Relaxed surfaces of Ni10V3Cu5Pb2 (Amm2)

Miller indices refer to the conventional cell with roughly a = 3.5 Å, b = 3.5 Å, c = 84.6 Å. A slab's termination, or an adsorbate's site, needn't be the most stable one. Unless it was free, the lattice is the bulk crystal's, which may come from another functional.

A (001) slab (10 Cu, 20 Ni, 4 Pb and 6 V atoms), relaxed in r2SCAN with the first 33 atoms held:
40
Lattice="3.5069 0 0 0 3.5123 0 0 0 54.1437" pbc="T T F"
Ni 0 0 12.836
Ni 1.753 1.756 12.837
Ni 1.753 0 14.596
V 0 1.756 14.602
Ni 0 0 16.374
Ni 1.753 1.756 16.374
V 1.753 0 18.145
Ni 0 1.756 18.144
Ni 0 0 19.917
Ni 1.753 1.756 19.917
Ni 1.753 0 21.689
V 0 1.756 21.688
Ni 0 0 23.459
Ni 1.753 1.756 23.459
V 1.753 0 25.231
Ni 0 1.756 25.235
Ni 0 0 26.997
Ni 1.753 1.756 26.997
Ni 1.753 0 28.797
V 0 1.756 28.769
Ni 0 0 30.484
Ni 1.753 1.756 30.481
Cu 1.753 0 32.267
Cu 0 1.756 32.293
Cu 0 0 34.112
Cu 1.753 1.756 34.101
Cu 1.753 0 35.934
Cu 0 1.756 35.944
Cu 0 0 37.785
Cu 1.753 1.756 37.768
Cu 1.753 0 39.6
Cu 0 1.756 39.611
Pb 0 0 41.853
Pb 0 1.756 7.269
Ni 0 0 9.356
Ni 1.753 1.756 9.356
V 1.753 0 11.033
Ni 0 1.756 11.069
Pb 1.753 1.756 44.575
Pb 0 0 46.91

A (117) slab (50 Cu, 100 Ni, 20 Pb and 30 V atoms), relaxed in r2SCAN with the first 71 atoms held:
200
Lattice="4.9633 0 0 1.2542 43.2849 0 0 0 26.563" pbc="T T F"
Cu 2.478 23.797 11.139
Cu 4.959 23.787 11.137
V 1.235 18.314 11.282
Ni 3.717 18.341 11.288
Pb 4.963 36.788 11.267
Ni 2.474 12.863 11.432
Ni 4.956 12.864 11.433
V 1.231 7.408 11.582
Ni 3.713 7.407 11.581
Ni 2.47 1.959 11.732
Ni 4.952 1.959 11.732
Pb 2.482 39.551 11.833
Cu 2.478 27.396 11.876
Cu 4.959 27.379 11.873
Cu 3.717 21.741 11.984
Cu 1.235 21.766 11.989
Ni 2.474 16.329 12.142
Ni 4.956 16.329 12.142
Ni 1.231 10.88 12.293
V 3.713 10.879 12.293
Ni 2.47 5.424 12.442
Ni 4.952 5.424 12.442
Ni 2.482 43.248 12.59
V 4.963 43.243 12.589
Cu 1.235 25.343 12.722
Cu 3.717 25.334 12.72
Pb 2.478 31.381 12.692
Ni 2.474 19.742 12.841
Ni 4.956 19.745 12.842
V 1.231 14.35 13.004
Ni 3.713 14.354 13.004
Ni 2.47 8.895 13.153
Ni 4.952 8.895 13.153
Pb 4.959 33.965 13.222
V 1.227 3.439 13.302
Ni 3.709 3.433 13.301
Cu 1.235 28.936 13.458
Cu 3.717 28.925 13.456
Ni 1.239 41.334 13.464
Ni 3.721 41.334 13.464
Cu 2.474 23.289 13.568
Cu 4.956 23.299 13.57
Ni 1.231 17.843 13.719
V 3.713 17.816 13.714
Pb 2.478 36.29 13.698
Ni 2.47 12.366 13.864
Ni 4.952 12.365 13.864
Ni 1.227 6.909 14.013
V 3.709 6.91 14.013
Ni 2.466 1.461 14.163
Ni 4.948 1.461 14.163
Cu 2.474 26.881 14.304
Cu 4.956 26.898 14.307
Pb 4.959 39.053 14.264
Cu 1.231 21.243 14.416
Cu 3.713 21.268 14.421
Ni 2.47 15.831 14.574
Ni 4.952 15.831 14.574
V 1.227 10.381 14.724
Ni 3.709 10.382 14.724
Ni 2.466 4.926 14.873
Ni 4.948 4.926 14.873
V 2.478 42.745 15.02
Ni 4.959 42.75 15.021
Pb 4.956 30.883 15.123
Cu 1.231 24.836 15.151
Cu 3.713 24.845 15.153
Ni 2.47 19.247 15.273
Ni 4.952 19.244 15.273
Ni 1.227 13.856 15.436
V 3.709 13.852 15.435
Ni 2.483 17.305 7.432
Ni 4.953 17.303 7.432
Ni 1.233 11.819 7.527
V 3.715 11.845 7.632
Ni 2.477 6.414 7.722
Ni 4.949 6.413 7.722
Ni 1.228 1.054 7.798
V 3.712 1.059 7.929
Cu 1.246 26.307 7.934
Cu 3.731 26.306 7.937
Pb 2.525 32.303 7.907
Ni 3.716 15.35 8.132
Ni 2.497 20.641 8.056
Ni 4.937 20.643 8.054
Ni 2.455 9.897 8.319
Ni 4.974 9.897 8.319
V 1.234 15.368 8.265
Ni 3.712 4.467 8.418
Pb 4.905 34.979 8.424
V 1.23 4.469 8.558
Cu 1.28 29.931 8.635
Cu 3.726 29.922 8.636
Ni 1.274 42.447 8.558
Ni 3.691 42.449 8.558
Cu 2.481 24.296 8.691
Cu 4.969 24.297 8.695
Ni 1.235 18.799 8.846
V 3.719 18.812 8.899
Ni 2.477 13.37 8.959
Ni 4.953 13.37 8.959
Ni 1.231 7.926 9.099
Pb 2.484 37.23 9.057
V 3.713 7.924 9.2
Ni 2.471 2.517 9.289
Ni 4.951 2.517 9.289
Pb 4.958 40.19 9.266
Cu 3.72 22.272 9.445
Cu 2.49 27.898 9.36
Cu 4.975 27.914 9.369
Cu 1.237 22.262 9.486
V 1.233 11.377 9.818
Ni 2.472 16.801 9.766
Ni 4.961 16.801 9.766
Ni 3.714 11.338 9.859
V 1.228 0.491 10.118
Ni 2.466 5.917 10.056
Ni 4.958 5.917 10.056
Ni 3.71 0.47 10.154
Pb 4.989 31.904 10.168
Cu 1.242 25.844 10.298
Cu 3.723 25.855 10.302
Ni 2.472 20.261 10.42
Ni 4.96 20.261 10.419
V 3.716 14.832 10.523
Ni 1.234 14.828 10.591
Ni 2.465 9.379 10.749
Ni 4.961 9.379 10.749
Pb 2.461 34.352 10.692
V 3.711 3.946 10.844
Ni 1.23 3.94 10.899
Cu 1.24 29.386 11.027
Cu 3.728 29.391 11.025
Ni 1.247 41.834 11.022
Ni 3.715 41.836 11.022
Ni 2.46 8.412 15.557
Ni 4.957 8.412 15.557
Pb 2.474 33.394 15.627
Ni 1.225 2.966 15.714
V 3.707 2.967 15.772
Cu 1.234 28.413 15.906
Cu 3.722 28.411 15.909
Ni 1.244 40.85 15.903
Ni 3.713 40.851 15.903
Cu 2.471 22.798 16.015
Cu 4.95 22.791 16.017
Ni 2.464 11.876 16.246
Ni 4.954 11.876 16.246
V 1.227 17.301 16.196
Ni 3.708 17.35 16.165
Pb 4.956 35.922 16.23
Ni 3.708 6.454 16.446
Ni 2.463 1.011 16.541
Ni 4.949 1.011 16.541
V 1.226 6.417 16.488
Cu 2.471 26.326 16.723
Cu 4.957 26.322 16.73
Cu 1.228 20.765 16.849
Pb 2.479 38.574 16.801
Cu 3.707 20.735 16.86
Ni 2.472 15.303 17.037
Ni 4.943 15.302 17.036
V 3.708 9.87 17.104
Ni 1.227 9.868 17.207
Ni 2.47 4.424 17.345
Ni 4.945 4.424 17.345
Ni 2.479 42.349 17.448
V 4.96 42.269 17.413
V 1.227 13.33 17.746
Cu 1.231 24.239 17.672
Cu 3.71 24.245 17.661
Pb 2.491 30.195 17.692
Ni 2.48 18.718 17.753
Ni 4.935 18.724 17.751
Ni 3.708 13.33 17.87
Pb 4.956 32.955 17.94
V 1.225 2.429 18.043
Ni 2.449 7.896 17.986
Ni 4.967 7.896 17.986
Ni 3.707 2.446 18.171
Cu 1.226 27.794 18.326
Cu 3.716 27.789 18.328
Ni 1.25 40.52 18.321
Ni 3.709 40.519 18.321
V 3.707 16.784 18.386
Pb 2.473 35.166 18.378
Ni 1.225 16.823 18.493
Cu 2.47 22.232 18.486
Cu 4.949 22.237 18.488
Ni 2.472 11.386 18.58
Ni 4.944 11.385 18.58
V 3.707 5.947 18.674
Ni 1.226 5.974 18.778
Ni 2.473 0.498 18.891
Ni 4.939 0.498 18.891
Cu 2.47 25.807 19.11
Cu 4.953 25.806 19.109
Pb 4.962 38.36 19.082
Cu 1.227 20.191 19.214
Cu 3.709 20.221 19.264

A (119) slab (50 Cu, 100 Ni, 20 Pb and 30 V atoms), relaxed in r2SCAN with the first 76 atoms held:
200
Lattice="4.9633 0 0 -1.2236 43.8504 0 0 0 26.4445" pbc="T T F"
Cu 1.243 22.539 11.035
Cu 3.724 22.514 11.029
Pb 0.008 37.577 11.146
Cu 0.004 28.15 11.23
Cu 2.485 28.166 11.234
Ni 1.25 42.626 11.193
Ni 3.732 42.626 11.193
V 1.235 4.167 11.329
Ni 3.717 4.161 11.328
Ni -0.004 9.623 11.483
Ni 2.478 9.623 11.483
V 1.239 15.078 11.637
Ni 3.721 15.082 11.637
Ni 0 20.474 11.774
Ni 2.482 20.471 11.774
Pb 2.489 40.305 11.865
Cu 1.243 26.07 11.965
Cu 3.724 26.06 11.962
Ni -0.008 2.144 12.08
Ni 2.474 2.145 12.08
Ni 1.235 7.592 12.231
V 3.717 7.593 12.232
Pb 2.485 32.1 12.27
Ni -0.004 13.048 12.385
Ni 2.478 13.049 12.385
Ni 1.239 18.526 12.545
V 3.721 18.499 12.538
Cu 0 23.982 12.698
Cu 2.482 23.972 12.696
V 1.231 0.099 12.824
Ni 3.713 0.104 12.826
Cu 1.243 29.616 12.899
Cu 3.724 29.605 12.896
Pb 0.004 34.65 12.942
Ni -0.008 5.565 12.981
Ni 2.474 5.565 12.981
V 1.235 11.019 13.134
Ni 3.717 11.021 13.134
Ni -0.004 16.469 13.286
Ni 2.478 16.47 13.286
Cu 1.239 21.882 13.428
Cu 3.721 21.907 13.435
Pb 2.485 36.945 13.546
Cu 0 27.534 13.634
Cu 2.482 27.518 13.629
Ni 1.247 41.994 13.593
Ni 3.728 41.994 13.593
Ni 1.231 3.529 13.728
V 3.713 3.535 13.729
Ni -0.008 8.991 13.883
Ni 2.474 8.991 13.883
Ni 1.235 14.45 14.037
V 3.717 14.446 14.036
Ni -0.004 19.839 14.173
Ni 2.478 19.842 14.174
Pb 0.004 39.673 14.264
Cu 1.239 25.428 14.362
Cu 3.721 25.438 14.365
Ni -0.011 1.513 14.48
Ni 2.47 1.512 14.479
V 1.231 6.961 14.631
Ni 3.713 6.96 14.631
Pb 0 31.468 14.67
Ni -0.008 12.417 14.785
Ni 2.474 12.416 14.785
V 1.235 17.867 14.937
Ni 3.717 17.894 14.944
Cu -0.004 23.34 15.095
Cu 2.478 23.35 15.098
Ni 0.004 43.323 15.225
V 2.485 43.317 15.224
Cu 1.239 28.973 15.296
Cu 3.721 28.984 15.299
Pb 2.482 34.018 15.341
Ni -0.011 4.933 15.38
Ni 2.47 4.933 15.38
Ni -0.016 3.459 7.406
Ni 2.487 3.46 7.406
Ni 1.237 8.803 7.526
V 3.719 8.824 7.633
Pb 2.516 33.301 7.566
Ni -0.004 14.28 7.735
Ni 2.485 14.282 7.735
Ni 1.241 19.721 7.829
V 3.723 19.697 7.928
Ni 3.716 1.472 7.997
Cu 0.009 25.226 7.989
Cu 2.485 25.226 7.982
V 1.235 1.468 8.167
Ni 0.014 6.837 8.205
Ni 2.459 6.837 8.205
Cu 1.276 30.888 8.189
Cu 3.719 30.885 8.201
Pb -0.032 35.964 8.194
Ni 3.72 12.297 8.325
V 1.238 12.292 8.464
Ni 0.011 17.744 8.514
Ni 2.467 17.744 8.514
Cu 1.244 23.129 8.588
Cu 3.727 23.162 8.587
Cu 0.014 28.824 8.82
Cu 2.493 28.809 8.806
Ni 1.293 43.382 8.757
Ni 3.692 43.383 8.757
Ni 1.235 4.829 8.893
V 3.717 4.833 8.986
Ni -0.007 10.269 9.047
Ni 2.482 10.269 9.047
Pb 2.489 38.165 8.953
Ni 1.239 15.736 9.184
V 3.721 15.717 9.288
Ni -0.007 21.134 9.331
Ni 2.491 21.134 9.332
Pb 0.007 41.092 9.336
Cu 1.248 26.749 9.498
Cu 3.73 26.759 9.493
Ni -0.005 2.787 9.729
Ni 2.475 2.787 9.729
V 1.237 8.228 9.787
Ni 3.718 8.187 9.824
Pb 0.017 32.804 9.81
Ni 0.002 13.668 10.035
Ni 2.474 13.668 10.035
V 1.24 19.136 10.088
Ni 3.723 19.149 10.132
Cu 0.001 24.612 10.301
Cu 2.487 24.615 10.295
Ni 1.234 0.736 10.435
V 3.715 0.737 10.395
Pb 2.466 35.204 10.428
Cu 1.249 30.22 10.518
Cu 3.74 30.224 10.527
Ni 0.002 6.188 10.611
Ni 2.469 6.188 10.611
Ni 1.238 11.639 10.749
V 3.719 11.645 10.689
Ni 0.005 17.094 10.909
Ni 2.475 17.094 10.909
Ni 1.233 10.402 15.519
V 3.714 10.396 15.58
Ni -0.002 15.838 15.65
Ni 2.47 15.839 15.65
Cu 1.237 21.281 15.846
Cu 3.716 21.259 15.849
Cu -0.002 26.859 16.029
Cu 2.48 26.857 16.021
Ni 1.25 41.37 15.977
Ni 3.724 41.37 15.977
Ni 3.711 2.933 16.136
Pb 0.002 36.418 16.108
V 1.229 2.905 16.173
Ni -0.005 8.371 16.234
Ni 2.468 8.371 16.234
Ni 3.715 13.848 16.446
V 1.233 13.817 16.483
Ni -0.01 19.214 16.568
Ni 2.477 19.207 16.565
Pb 2.488 38.986 16.671
Cu 1.239 24.747 16.759
Cu 3.718 24.74 16.762
Ni -0.016 0.886 16.903
Ni 2.473 0.885 16.903
V 3.712 6.32 16.988
Ni 1.23 6.31 17.089
Ni -0.012 11.771 17.223
Ni 2.477 11.771 17.223
Pb 2.479 30.639 17.189
Ni 1.234 17.206 17.328
V 3.716 17.211 17.298
V 0.005 42.668 17.537
Cu -0.007 22.621 17.581
Cu 2.48 22.618 17.584
Pb 0.008 33.359 17.612
Ni 2.487 42.768 17.593
Cu 1.237 28.196 17.706
Cu 3.724 28.201 17.7
Ni 0.006 4.29 17.764
Ni 2.453 4.29 17.764
V 1.232 9.748 17.804
Ni 3.714 9.743 17.942
Ni 0.011 15.205 18.063
Ni 2.456 15.205 18.062
Cu 1.235 20.553 18.247
Pb 2.476 35.538 18.232
V 3.711 2.306 18.333
Cu 3.719 20.55 18.303
Ni 1.258 40.82 18.296
Ni 3.719 40.819 18.296
Ni 1.229 2.318 18.433
Cu -0.003 26.175 18.444
Ni -0.014 7.761 18.536
Ni 2.475 7.762 18.537
Cu 2.479 26.177 18.45
V 3.715 13.216 18.638
Ni 1.233 13.241 18.744
Ni -0.032 18.478 18.861
Ni 2.496 18.486 18.858
Pb 0.011 38.606 18.955
Cu 1.238 24.128 19.091
Cu 3.717 24.127 19.103

A (013) slab (30 Cu, 60 Ni, 12 Pb and 18 V atoms), relaxed in r2SCAN with the first 52 atoms held:
120
Lattice="3.5123 0 0 0 42.7295 0 0 0 27.2614" pbc="T T F"
V 1.756 24.284 11.41
Ni 0 38.565 11.406
Pb 1.756 8.467 11.606
Ni 0 22.582 11.621
Ni 1.756 36.801 11.624
Cu 1.756 20.787 11.844
V 0 35.043 11.842
Cu 0 18.982 12.068
Ni 1.756 33.285 12.061
Pb 1.756 3.312 12.245
Cu 1.756 17.164 12.294
Ni 0 31.526 12.279
Ni 0 1.254 12.5
Cu 0 15.337 12.52
Ni 1.756 29.77 12.497
Cu 1.756 13.525 12.745
V 0 28.011 12.715
Ni 1.756 42.296 12.71
Ni 1.756 26.259 12.932
Ni 0 40.527 12.929
Pb 0 11.3 13.021
V 1.756 38.775 13.146
Ni 0 24.472 13.154
Ni 1.756 22.801 13.361
Ni 0 37.016 13.365
Pb 0 6.327 13.638
Cu 0 21.028 13.581
Ni 1.756 35.26 13.582
Cu 1.756 19.208 13.807
Ni 0 33.501 13.801
Cu 0 17.389 14.033
V 1.756 31.743 14.019
Ni 1.756 1.47 14.24
Ni 0 29.985 14.237
Cu 1.756 15.569 14.258
V 0 42.518 14.449
Cu 0 13.751 14.484
Ni 1.756 28.223 14.455
Ni 0 26.475 14.672
Ni 1.756 40.743 14.669
V 1.756 24.716 14.891
Ni 0 38.997 14.886
Pb 1.756 8.898 15.086
Ni 0 23.014 15.102
Ni 1.756 37.233 15.105
Cu 1.756 21.219 15.324
V 0 35.475 15.323
Cu 0 19.414 15.548
Ni 1.756 33.716 15.541
Pb 1.756 3.744 15.725
Cu 1.756 17.595 15.774
Ni 0 31.958 15.759
Ni 1.756 0.294 7.248
V 0 41.507 7.632
Ni 1.756 39.928 7.777
Ni 0 38.101 7.97
Ni 1.756 36.272 8.224
V 0 34.609 8.452
Pb 1.756 2.747 8.567
Ni 1.756 32.946 8.638
Ni 0 31.101 8.835
Ni 0 0.745 8.969
Ni 1.756 29.259 9.091
V 0 27.591 9.328
Ni 1.756 41.825 9.282
Ni 1.756 25.906 9.538
Ni 0 40.088 9.503
V 1.756 38.303 9.591
Ni 0 24.114 9.747
Ni 0 36.548 9.905
Ni 1.756 22.393 9.973
Cu 0 20.603 10.137
Ni 1.756 34.822 10.121
Cu 1.756 18.772 10.347
Ni 0 33.093 10.332
Pb 0 5.784 10.409
V 1.756 31.298 10.448
Cu 0 16.966 10.575
Ni 1.756 1.045 10.745
Cu 1.756 15.175 10.79
Ni 0 29.529 10.77
Cu 0 13.436 11.042
Ni 1.756 27.802 10.986
V 0 42.092 11.01
Ni 0 26.093 11.218
Ni 1.756 40.298 11.218
Ni 0 1.676 15.878
Cu 0 15.816 16.012
Ni 1.756 30.229 15.964
Ni 1.756 42.693 16.131
Cu 1.756 14.034 16.245
V 0 28.46 16.282
Ni 0 40.891 16.346
Ni 1.756 26.662 16.398
V 1.756 39.191 16.526
Pb 0 11.782 16.57
Ni 0 24.913 16.639
Ni 0 37.507 16.761
Ni 1.756 23.249 16.865
Ni 1.756 35.683 17.006
Pb 0 7.002 17.118
Cu 0 21.485 17.107
Ni 0 33.859 17.215
Cu 1.756 19.694 17.336
V 1.756 32.173 17.406
Cu 0 17.89 17.553
Ni 0 30.497 17.644
Cu 1.756 16.088 17.77
Ni 1.756 28.656 17.898
Cu 0 14.262 17.985
Ni 0 26.815 18.099
V 1.756 25.184 18.286
Pb 1.756 9.635 18.565
Ni 0 23.517 18.56
Cu 1.756 21.745 18.864
Cu 0 19.901 19.054
Cu 1.756 18.097 19.277
Cu 0 16.294 19.481
Cu 1.756 14.506 19.662
Pb 0 12.326 19.99

A (1 1 13) slab (50 Cu, 100 Ni, 20 Pb and 30 V atoms), relaxed in r2SCAN with the first 71 atoms held:
200
Lattice="4.9633 0 0 -1.216 45.369 0 0 0 25.9575" pbc="T T F"
Ni 1.25 45.134 10.992
Ni 3.732 45.134 10.991
Cu 1.239 24.442 11.085
Cu 3.721 24.451 11.089
Ni -0.011 7.265 11.189
Ni 2.47 7.265 11.189
Ni -0.008 14.764 11.387
Ni 2.474 14.764 11.387
Pb 2.485 35.98 11.492
V 0.008 43.021 11.515
Ni 2.489 43.026 11.517
Cu -0.004 22.287 11.593
Cu 2.478 22.297 11.597
Ni 1.227 5.166 11.719
V 3.709 5.167 11.719
V 1.231 12.673 11.919
Ni 3.713 12.677 11.92
Pb 0 30.414 12.03
Cu 3.717 20.132 12.101
Cu 1.235 20.155 12.11
Ni 1.247 40.996 12.073
Ni 3.728 40.996 12.073
Ni -0.015 3.071 12.249
Ni 2.466 3.071 12.249
Ni -0.011 10.575 12.449
Ni 2.47 10.576 12.449
Cu 1.239 27.868 12.389
Cu 3.721 27.878 12.393
Pb 0.004 38.617 12.495
Ni -0.008 18.024 12.627
Ni 2.474 18.021 12.626
Ni 1.224 0.968 12.777
V 3.705 0.973 12.779
Cu -0.004 25.714 12.897
Cu 2.478 25.73 12.903
V 1.227 8.479 12.979
Ni 3.709 8.48 12.979
Pb 2.482 32.88 12.968
Ni 1.231 16.006 13.187
V 3.713 15.98 13.177
Ni 1.247 44.251 13.311
Ni 3.728 44.252 13.311
Cu 1.235 23.568 13.408
Cu 3.717 23.559 13.405
Ni -0.015 6.382 13.509
Ni 2.466 6.383 13.509
Ni -0.011 13.882 13.706
Ni 2.47 13.882 13.707
Pb 0 35.098 13.812
Ni 0.004 42.144 13.837
V 2.485 42.139 13.835
Cu -0.008 21.414 13.917
Cu 2.474 21.405 13.913
V 1.224 4.285 14.038
Ni 3.705 4.284 14.038
Ni 1.227 11.794 14.24
V 3.709 11.791 14.239
Pb 2.478 29.532 14.349
Cu 1.231 19.249 14.421
Cu 3.713 19.273 14.43
Ni 1.243 40.114 14.392
Ni 3.724 40.114 14.392
Ni -0.019 2.189 14.569
Ni 2.463 2.189 14.569
Cu 1.235 26.996 14.712
Cu 3.717 26.985 14.708
Ni -0.015 9.693 14.768
Ni 2.466 9.693 14.768
Pb 2.482 37.734 14.815
Ni -0.011 17.138 14.945
Ni 2.47 17.142 14.946
Ni 3.715 14.347 7.369
V 1.233 14.356 7.477
Cu 3.722 21.822 7.519
Cu 1.24 21.857 7.513
Pb 0.037 32.058 7.475
Ni 1.291 43.009 7.534
Ni 3.691 43.01 7.533
Pb 0.008 40.657 7.716
Ni -0.005 4.803 7.757
Ni 2.462 4.802 7.757
Cu 1.252 29.596 7.834
Cu 3.77 29.598 7.836
Ni -0.037 12.337 7.872
Ni 2.502 12.337 7.873
Ni 0.003 19.764 8.049
Ni 2.474 19.765 8.048
Ni 1.227 2.746 8.136
V 3.709 2.741 8.274
Ni 3.713 10.218 8.342
Cu 0.019 27.48 8.257
Cu 2.501 27.491 8.275
Pb 2.456 34.707 8.4
V 1.231 10.247 8.45
Ni 1.237 17.742 8.54
V 3.718 17.783 8.608
Ni 0.009 0.681 8.66
Ni 2.444 0.681 8.66
Cu 1.251 25.361 8.747
Cu 3.728 25.355 8.752
Ni -0.033 8.165 8.876
Ni 2.494 8.166 8.876
Ni -0.006 15.663 9.021
Ni 2.475 15.663 9.021
Cu 0.001 23.223 9.192
Cu 2.481 23.221 9.192
Ni 0.009 43.989 9.216
Ni 3.71 6.089 9.348
Pb 0.004 36.791 9.306
V 2.491 43.968 9.276
V 1.229 6.063 9.443
Ni 1.233 13.542 9.602
V 3.715 13.571 9.571
Pb 2.509 31.35 9.631
Ni 1.252 41.912 9.739
Ni 3.726 41.911 9.738
Cu 1.238 21.046 9.799
Cu 3.718 21.054 9.796
Ni -0.018 3.94 9.979
Ni 2.473 3.94 9.979
Cu 1.26 28.732 10.099
Cu 3.73 28.717 10.097
Pb 2.484 39.536 10.097
Ni -0.011 11.437 10.161
Ni 2.474 11.437 10.161
Ni -0.007 18.901 10.313
Ni 2.478 18.901 10.311
V 1.226 1.843 10.393
Ni 3.708 1.82 10.45
Pb -0.014 33.693 10.521
Ni 1.23 9.335 10.642
V 3.712 9.348 10.598
Cu 0.007 26.592 10.581
Cu 2.483 26.579 10.579
V 1.235 16.865 10.807
Ni 3.716 16.886 10.86
V 1.221 0.104 15.145
Ni 3.703 0.1 15.097
Cu -0.005 24.807 15.206
Cu 2.476 24.806 15.214
Pb -0.007 31.889 15.157
Ni 1.225 7.628 15.318
V 3.706 7.614 15.359
Ni 3.709 15.131 15.51
V 1.228 15.111 15.568
Ni 1.243 43.409 15.598
Ni 3.729 43.408 15.598
Cu 1.234 22.639 15.733
Cu 3.718 22.646 15.732
Ni -0.019 5.527 15.795
Ni 2.466 5.527 15.795
Ni -0.016 12.999 15.975
Ni 2.469 13 15.975
Pb 2.474 34.38 16.085
Ni 2.485 41.327 16.146
Cu -0.006 20.472 16.227
Cu 2.471 20.476 16.225
V 0.003 41.256 16.19
Ni 1.222 3.433 16.355
V 3.704 3.399 16.388
V 1.225 10.884 16.512
Ni 3.707 10.868 16.602
Ni 1.274 39.262 16.71
Ni 3.696 39.262 16.71
Cu 1.231 18.292 16.823
Cu 3.711 18.279 16.796
Pb 0.012 28.431 16.778
Ni -0.017 1.304 16.931
Ni 2.46 1.304 16.931
Cu 1.239 25.942 17.023
Cu 3.715 25.951 17.026
Ni -0.039 8.795 17.085
Ni 2.488 8.795 17.085
Ni 0.004 16.185 17.304
Ni 2.45 16.182 17.307
V 2.486 44.593 17.32
Pb 2.469 31.197 17.412
Ni 0.004 44.6 17.417
V 1.223 6.715 17.507
Ni 3.705 6.744 17.616
Cu -0.008 23.851 17.558
Cu 2.477 23.852 17.553
V 3.707 14.149 17.675
Ni 1.226 14.163 17.829
Ni 1.216 42.513 17.891
Ni 3.755 42.513 17.891
Cu 3.713 21.732 18.05
Pb -0.002 33.36 18.006
Ni -0.047 4.629 18.088
Ni 2.492 4.629 18.088
Cu 1.232 21.737 18.059
Ni -0.006 12.11 18.214
Ni 2.454 12.108 18.213
Pb 0.004 37.663 18.307
V 2.485 40.524 18.286
Ni 0.003 40.5 18.425
V 1.222 2.609 18.48
Cu -0.011 19.621 18.479
Cu 2.472 19.622 18.479
Ni 3.703 2.622 18.589
